Relaxed structures from a DFT study of Al on Hf's site in a stack of monoclinic HfO2(010) between Pt(111) electrodes

They can include metastable forms and reference structures, such as a clean host or a free molecule. Learned potentials proposed many of the starting structures, and made any amorphous part.

A periodic cell (AlHf55O112Pt80), relaxed in r2SCAN:
248
Lattice="10.9768 0 0 3.1423 9.7328 0 -0.1696 0.1661 30.4492" pbc="T T T"
Pt 6.226 4.601 0.01
Pt 11.839 4.764 0.006
Pt 6.636 9.662 0.012
Pt 7.544 2.198 0.07
Pt 10.287 2.316 0.053
Pt 9.048 4.801 0.063
Pt 5.118 7.135 0.101
Pt 10.538 7.236 0.06
Pt 9.323 9.623 0.068
Pt 3.789 9.658 0.102
Pt 2.322 7.177 0.2
Pt 11.984 9.581 0.153
Pt 0.716 1.508 2.317
Pt 3.463 1.469 2.267
Pt 2.175 3.911 2.25
Pt 4.915 3.865 2.252
Pt 7.68 3.873 2.334
Pt 10.42 3.91 2.345
Pt 3.69 6.299 2.315
Pt 6.429 6.299 2.289
Pt 5.146 8.803 2.305
Pt 6.169 1.446 2.393
Pt 9.158 6.32 2.389
Pt 11.899 6.349 2.42
Pt 7.894 8.755 2.389
Pt 8.94 1.462 2.458
Pt 10.618 8.772 2.486
Pt 13.376 8.773 2.455
Pt 3.551 3.017 4.527
Pt 5.04 5.448 4.545
Pt 2.084 0.596 4.608
Pt 6.305 3.004 4.597
Pt 11.791 3.032 4.624
Pt 2.31 5.456 4.608
Pt 7.788 5.471 4.604
Pt 6.498 7.893 4.581
Pt 4.821 0.579 4.66
Pt 10.328 0.605 4.716
Pt 9.053 3.045 4.686
Pt 10.534 5.467 4.694
Pt 3.768 7.89 4.651
Pt 9.274 7.906 4.691
Pt 12.028 7.903 4.749
Pt 7.588 0.605 4.777
Pt 3.669 4.609 6.804
Pt 6.461 4.614 6.791
Pt 5.16 7.04 6.838
Pt 2.19 2.14 6.889
Pt 4.917 2.142 6.856
Pt 11.893 4.608 6.925
Pt 7.943 7.019 6.892
Pt 3.846 9.446 6.945
Pt 6.596 9.406 6.917
Pt 7.733 2.215 6.999
Pt 10.43 2.172 6.994
Pt 9.176 4.601 6.992
Pt 2.432 7.036 7.024
Pt 10.646 7.055 7.006
Pt 9.339 9.468 7.025
Pt 12.098 9.469 7.085
Pt 5.106 3.82 8.985
Pt 2.359 3.796 9.081
Pt 6.521 6.19 9.101
Pt 0.716 1.217 9.183
Pt 3.535 1.216 9.15
Pt 6.347 1.418 9.155
Pt 3.796 6.258 9.249
Pt 12.039 6.209 9.301
Pt 7.914 8.459 9.29
Pt 5.172 8.576 9.345
Pt 10.689 8.643 9.338
Pt 10.588 3.78 9.445
Pt 7.896 3.914 9.373
Pt 9.036 1.353 9.527
Pt 9.376 6.187 9.52
Pt 13.427 8.606 9.515
O 6.331 1.789 11.118
O 2.422 3.682 11.093
O 3.557 0.91 11.165
O 0.861 1.204 11.199
O 4.366 5.984 11.212
O 7.533 4.362 11.418
O 7.772 7.991 11.409
O 10.301 8.859 11.397
Hf 11.558 3.054 11.806
Hf 6.343 6.145 11.838
Hf 5.318 0.281 12.006
Hf 12.354 8.821 11.967
Hf 9.575 6.999 12.247
Hf 7.907 2.524 12.262
Hf 5.214 9.674 12.279
Hf 3.486 4.648 12.491
O 11.667 7.153 12.748
O 9.931 2.477 12.863
O 5.479 4.793 13.081
O 3.073 9.04 13.181
O 8.536 0.456 13.345
O 5.441 7.748 13.263
O 3.762 0.12 13.412
O 1.462 4.112 13.386
O 7.773 6.465 13.403
O 6.204 1.606 13.478
O 10.065 5.441 13.507
O 1.402 1.4 13.596
O 3.839 3.007 13.631
O 9.242 8.589 13.627
O 2.988 6.095 13.751
O 7.748 3.527 13.961
Hf 10.389 1.058 14.39
Hf 11.938 5.854 14.436
Hf 7.282 8.232 14.539
Hf 5.698 3.388 14.573
Hf 3.849 7.575 14.826
Hf 7.001 0.266 14.973
Hf 2.305 2.707 14.96
Hf 8.568 5.112 14.953
O 12.771 7.477 15.433
O 11.198 2.557 15.553
O 6.514 4.976 15.618
O 8.183 9.731 15.7
O 8.884 0.82 15.888
O 5.734 8.09 15.904
O 3.416 9.369 15.904
O 1.836 4.496 15.991
O 10.474 5.664 16.007
O 6.534 2.013 16.091
O 4.196 3.233 16.073
O 8.12 6.896 16.056
O 2.621 1.262 16.34
O 4.127 6.225 16.358
O 10.468 8.548 16.358
O 8.875 3.776 16.457
Hf 12.459 8.739 17.009
Hf 4.628 1.411 17.108
Hf 10.894 3.885 17.092
Hf 6.184 6.31 17.089
Hf 3.353 4.678 17.502
Hf 4.931 9.497 17.473
Hf 8.076 2.254 17.553
Hf 9.644 7.022 17.571
O 11.689 7.186 18.124
O 10.099 2.338 18.155
O 5.357 4.806 18.173
O 6.942 9.627 18.193
O 1.46 4.085 18.513
O 3.044 8.937 18.465
O 8.514 0.406 18.569
O 6.162 1.64 18.584
O 3.807 2.851 18.623
O 7.723 6.441 18.562
O 5.382 7.716 18.595
O 10.024 5.303 18.797
O 1.479 1.134 18.931
O 7.73 3.606 18.988
O 3.044 6.013 18.994
O 9.336 8.443 18.974
Hf 10.442 0.985 19.621
Hf 5.715 3.449 19.648
Hf 11.98 5.886 19.675
Hf 7.332 8.249 19.66
Al 8.337 5.042 19.989
Hf 6.99 0.25 20.078
Hf 2.296 2.645 20.067
Hf 3.858 7.538 20.069
O 11.265 2.507 20.725
O 6.553 4.96 20.723
O 12.819 7.474 20.718
O 8.128 9.803 20.777
O 8.904 0.844 21.069
O 4.214 3.249 21.127
O 1.875 4.435 21.142
O 8.184 6.778 21.134
O 5.815 8.1 21.118
O 6.536 2.033 21.237
O 3.453 9.355 21.168
O 10.717 5.839 21.293
O 8.93 3.881 21.402
O 2.673 1.29 21.538
O 4.208 6.187 21.536
O 10.453 8.667 21.596
Hf 10.898 3.947 22.123
Hf 4.672 1.462 22.245
Hf 6.25 6.306 22.193
Hf 12.475 8.803 22.223
Hf 8.128 2.335 22.591
Hf 3.366 4.653 22.619
Hf 9.676 7.087 22.606
Hf 4.975 9.521 22.643
O 10.103 2.439 23.295
O 5.361 4.842 23.352
O 11.697 7.327 23.422
O 7.021 9.674 23.377
O 8.517 0.512 23.709
O 3.81 2.88 23.719
O 1.459 4.097 23.684
O 10.096 5.312 23.737
O 7.765 6.607 23.712
O 5.41 7.73 23.721
O 3.05 8.94 23.666
O 6.179 1.646 23.852
O 7.692 3.704 23.985
O 1.511 1.153 24.113
O 2.999 6.031 24.09
O 9.426 8.416 24.313
Hf 10.434 1.032 24.727
Hf 11.97 5.859 24.747
Hf 5.691 3.467 24.782
Hf 7.384 8.377 24.843
Hf 8.535 5.181 25.146
Hf 3.916 7.5 25.142
Hf 2.313 2.704 25.253
Hf 7.056 0.273 25.36
O 11.284 2.443 25.945
O 6.581 4.954 25.888
O 8.194 9.841 26.048
O 8.943 0.709 26.154
O 4.211 3.134 26.201
O 10.377 5.689 26.194
O 12.889 7.178 26.161
O 5.781 8.131 26.188
O 3.443 9.228 26.209
O 8.921 3.574 26.326
O 1.758 4.432 26.373
O 4.263 6.051 26.616
O 8.103 6.905 26.593
O 6.569 2.045 26.72
O 2.608 1.348 26.759
O 10.619 8.538 27.075
Hf 10.705 3.797 27.313
Hf 4.574 1.528 27.43
Hf 6.2 6.32 27.388
Hf 12.689 8.949 27.4
Hf 4.994 9.441 27.717
Hf 2.618 5.684 27.768
Hf 9.818 6.846 27.881
Hf 7.754 3.215 27.976
O 6.298 4.603 28.425
O 8.926 4.995 28.396
O 11.499 5.426 28.396
O 9.68 2.501 28.493
O 6.893 9.645 28.459
O 13.132 7.414 28.638
O 5.04 7.539 28.553
O 3.217 9.863 28.555
Pt 4.682 2.412 30.13
Pt 3.374 4.815 30.198
Pt 1.951 2.495 30.337
Pt 7.697 7.371 30.443

A periodic cell (AlHf55O112Pt80), relaxed in HSE06:
248
Lattice="10.9768 0 0 3.1423 9.7328 0 -0.1696 0.1661 30.4492" pbc="T T T"
Pt 6.23 4.633 -0.003
Pt 7.546 2.217 0.136
Pt 10.299 2.326 0.061
Pt 9.061 4.818 0.074
Pt 5.125 7.16 0.067
Pt 10.532 7.239 0.116
Pt 9.325 9.639 0.088
Pt 3.798 9.668 0.086
Pt 2.32 7.19 0.212
Pt 11.978 9.592 0.242
Pt 2.147 3.925 2.23
Pt 4.899 3.866 2.237
Pt 0.708 1.535 2.314
Pt 3.432 1.461 2.255
Pt 3.682 6.3 2.305
Pt 6.409 6.292 2.253
Pt 5.12 8.815 2.286
Pt 6.133 1.443 2.402
Pt 7.672 3.881 2.351
Pt 10.406 3.935 2.366
Pt 9.126 6.328 2.404
Pt 7.864 8.744 2.389
Pt 8.933 1.476 2.502
Pt 11.895 6.359 2.467
Pt 10.597 8.772 2.525
Pt 13.376 8.774 2.494
Pt 3.553 2.992 4.504
Pt 5.052 5.407 4.518
Pt 6.486 7.852 4.548
Pt 2.082 0.567 4.6
Pt 6.299 2.967 4.594
Pt 11.799 3.058 4.628
Pt 2.327 5.452 4.634
Pt 7.782 5.456 4.603
Pt 3.756 7.861 4.649
Pt 4.808 0.544 4.657
Pt 10.346 0.625 4.732
Pt 9.051 3.056 4.703
Pt 10.532 5.493 4.72
Pt 9.284 7.903 4.704
Pt 7.589 0.608 4.795
Pt 12.034 7.924 4.8
Pt 4.92 2.086 6.84
Pt 3.671 4.58 6.787
Pt 6.484 4.581 6.766
Pt 5.17 7.008 6.795
Pt 2.204 2.111 6.868
Pt 7.976 6.997 6.872
Pt 3.848 9.42 6.943
Pt 6.611 9.362 6.902
Pt 7.748 2.194 7.007
Pt 10.451 2.159 6.999
Pt 9.199 4.583 6.99
Pt 11.904 4.594 6.957
Pt 10.676 7.054 7.045
Pt 9.37 9.445 7.041
Pt 2.449 7.001 7.065
Pt 12.125 9.452 7.107
Pt 5.103 3.779 8.929
Pt 3.552 1.178 9.141
Pt 2.356 3.759 9.1
Pt 6.526 6.158 9.051
Pt 0.727 1.197 9.188
Pt 6.368 1.368 9.164
Pt 3.796 6.231 9.25
Pt 7.927 8.421 9.292
Pt 5.192 8.545 9.291
Pt 10.595 3.742 9.438
Pt 7.898 3.888 9.364
Pt 12.051 6.162 9.373
Pt 10.687 8.581 9.367
Pt 9.053 1.313 9.497
Pt 9.388 6.14 9.484
Pt 13.44 8.57 9.507
O 3.561 0.88 11.132
O 6.357 1.77 11.099
O 2.454 3.634 11.088
O 0.858 1.168 11.173
O 4.396 5.952 11.172
O 7.524 4.342 11.368
O 7.799 7.981 11.355
O 10.322 8.848 11.379
Hf 11.587 3.02 11.799
Hf 6.36 6.121 11.802
Hf 5.323 0.277 11.978
Hf 12.368 8.821 11.956
Hf 7.915 2.519 12.248
Hf 9.593 7.004 12.237
Hf 5.221 9.667 12.26
Hf 3.491 4.654 12.471
O 9.939 2.477 12.847
O 11.666 7.175 12.766
O 5.482 4.8 13.065
O 5.447 7.755 13.246
O 3.079 9.048 13.183
O 8.544 0.463 13.327
O 3.769 0.116 13.383
O 1.469 4.121 13.368
O 7.781 6.473 13.373
O 6.212 1.612 13.461
O 10.071 5.462 13.512
O 1.403 1.423 13.557
O 3.845 3.029 13.628
O 9.236 8.599 13.599
O 2.988 6.106 13.729
O 7.746 3.541 13.933
Hf 10.393 1.062 14.381
Hf 11.947 5.858 14.432
Hf 7.283 8.235 14.522
Hf 5.704 3.396 14.56
Hf 3.85 7.576 14.817
Hf 2.308 2.713 14.947
Hf 8.568 5.116 14.941
Hf 6.996 0.27 14.957
O 12.786 7.467 15.444
O 11.208 2.553 15.546
O 6.522 4.975 15.613
O 8.185 9.733 15.686
O 8.882 0.815 15.874
O 5.734 8.089 15.892
O 3.417 9.369 15.896
O 1.837 4.49 15.984
O 10.474 5.661 16.008
O 8.12 6.894 16.037
O 6.533 2.01 16.08
O 4.197 3.231 16.066
O 2.626 1.263 16.325
O 4.136 6.221 16.345
O 10.473 8.548 16.341
O 8.883 3.77 16.437
Hf 12.452 8.744 17.005
Hf 4.626 1.414 17.1
Hf 10.891 3.885 17.086
Hf 6.179 6.314 17.08
Hf 8.075 2.265 17.548
Hf 3.355 4.683 17.497
Hf 4.93 9.508 17.466
Hf 9.641 7.031 17.564
O 11.674 7.204 18.132
O 10.089 2.349 18.155
O 5.349 4.819 18.174
O 6.932 9.641 18.191
O 1.456 4.099 18.51
O 7.719 6.468 18.548
O 3.04 8.953 18.462
O 8.509 0.423 18.566
O 6.16 1.658 18.58
O 3.805 2.864 18.619
O 5.377 7.73 18.587
O 10.019 5.318 18.794
O 1.467 1.148 18.922
O 7.723 3.621 18.98
O 3.03 6.026 18.983
O 9.324 8.46 18.964
Hf 10.438 0.994 19.621
Hf 5.714 3.461 19.648
Hf 11.974 5.895 19.675
Hf 7.329 8.258 19.657
Al 8.333 5.045 19.999
Hf 6.981 0.256 20.078
Hf 2.289 2.652 20.063
Hf 3.85 7.544 20.064
O 11.264 2.51 20.73
O 6.554 4.967 20.724
O 12.82 7.471 20.727
O 8.128 9.806 20.782
O 8.895 0.844 21.071
O 4.205 3.251 21.125
O 1.866 4.436 21.143
O 8.176 6.782 21.136
O 5.806 8.102 21.116
O 6.527 2.034 21.242
O 3.444 9.356 21.167
O 10.71 5.838 21.3
O 8.926 3.884 21.407
O 2.672 1.292 21.534
O 4.209 6.191 21.53
O 10.454 8.665 21.591
Hf 10.891 3.951 22.131
Hf 4.659 1.47 22.249
Hf 6.244 6.316 22.194
Hf 12.465 8.805 22.228
Hf 8.121 2.34 22.598
Hf 3.36 4.666 22.618
Hf 9.674 7.091 22.613
Hf 4.967 9.53 22.645
O 10.089 2.45 23.302
O 5.351 4.851 23.347
O 11.683 7.336 23.435
O 7.005 9.687 23.387
O 8.511 0.524 23.71
O 3.801 2.898 23.718
O 1.45 4.113 23.69
O 7.762 6.619 23.72
O 5.402 7.743 23.724
O 3.044 8.953 23.669
O 10.087 5.326 23.754
O 6.17 1.659 23.866
O 7.683 3.706 24.003
O 1.492 1.171 24.109
O 2.986 6.04 24.095
O 9.411 8.431 24.319
Hf 10.426 1.041 24.733
Hf 5.68 3.487 24.784
Hf 11.959 5.863 24.763
Hf 7.373 8.387 24.849
Hf 3.909 7.503 25.15
Hf 8.521 5.182 25.165
Hf 2.299 2.713 25.259
Hf 7.04 0.283 25.369
O 6.556 4.984 25.877
O 11.269 2.456 25.956
O 8.19 9.846 26.059
O 8.93 0.698 26.152
O 4.206 3.126 26.197
O 10.365 5.685 26.221
O 12.884 7.179 26.178
O 5.772 8.131 26.194
O 3.432 9.23 26.214
O 8.894 3.593 26.376
O 1.745 4.441 26.39
O 4.241 6.06 26.635
O 8.094 6.894 26.622
O 2.604 1.344 26.744
O 6.562 2.038 26.768
O 10.615 8.533 27.104
Hf 10.692 3.798 27.345
Hf 4.563 1.532 27.437
Hf 6.176 6.326 27.401
Hf 12.68 8.944 27.401
Hf 4.974 9.46 27.727
Hf 2.591 5.705 27.789
Hf 9.802 6.847 27.91
Hf 7.749 3.207 28.03
O 6.303 4.61 28.439
O 8.932 4.991 28.45
O 11.485 5.427 28.425
O 9.668 2.503 28.534
O 5.018 7.56 28.548
O 6.871 9.669 28.47
O 3.193 9.857 28.569
O 13.083 7.426 28.668
Pt 4.689 2.432 30.181
Pt 3.377 4.834 30.218
Pt 1.959 2.506 30.271
Pt 11.693 4.932 30.442
Pt 7.699 7.383 30.432
Pt 6.482 9.847 30.445
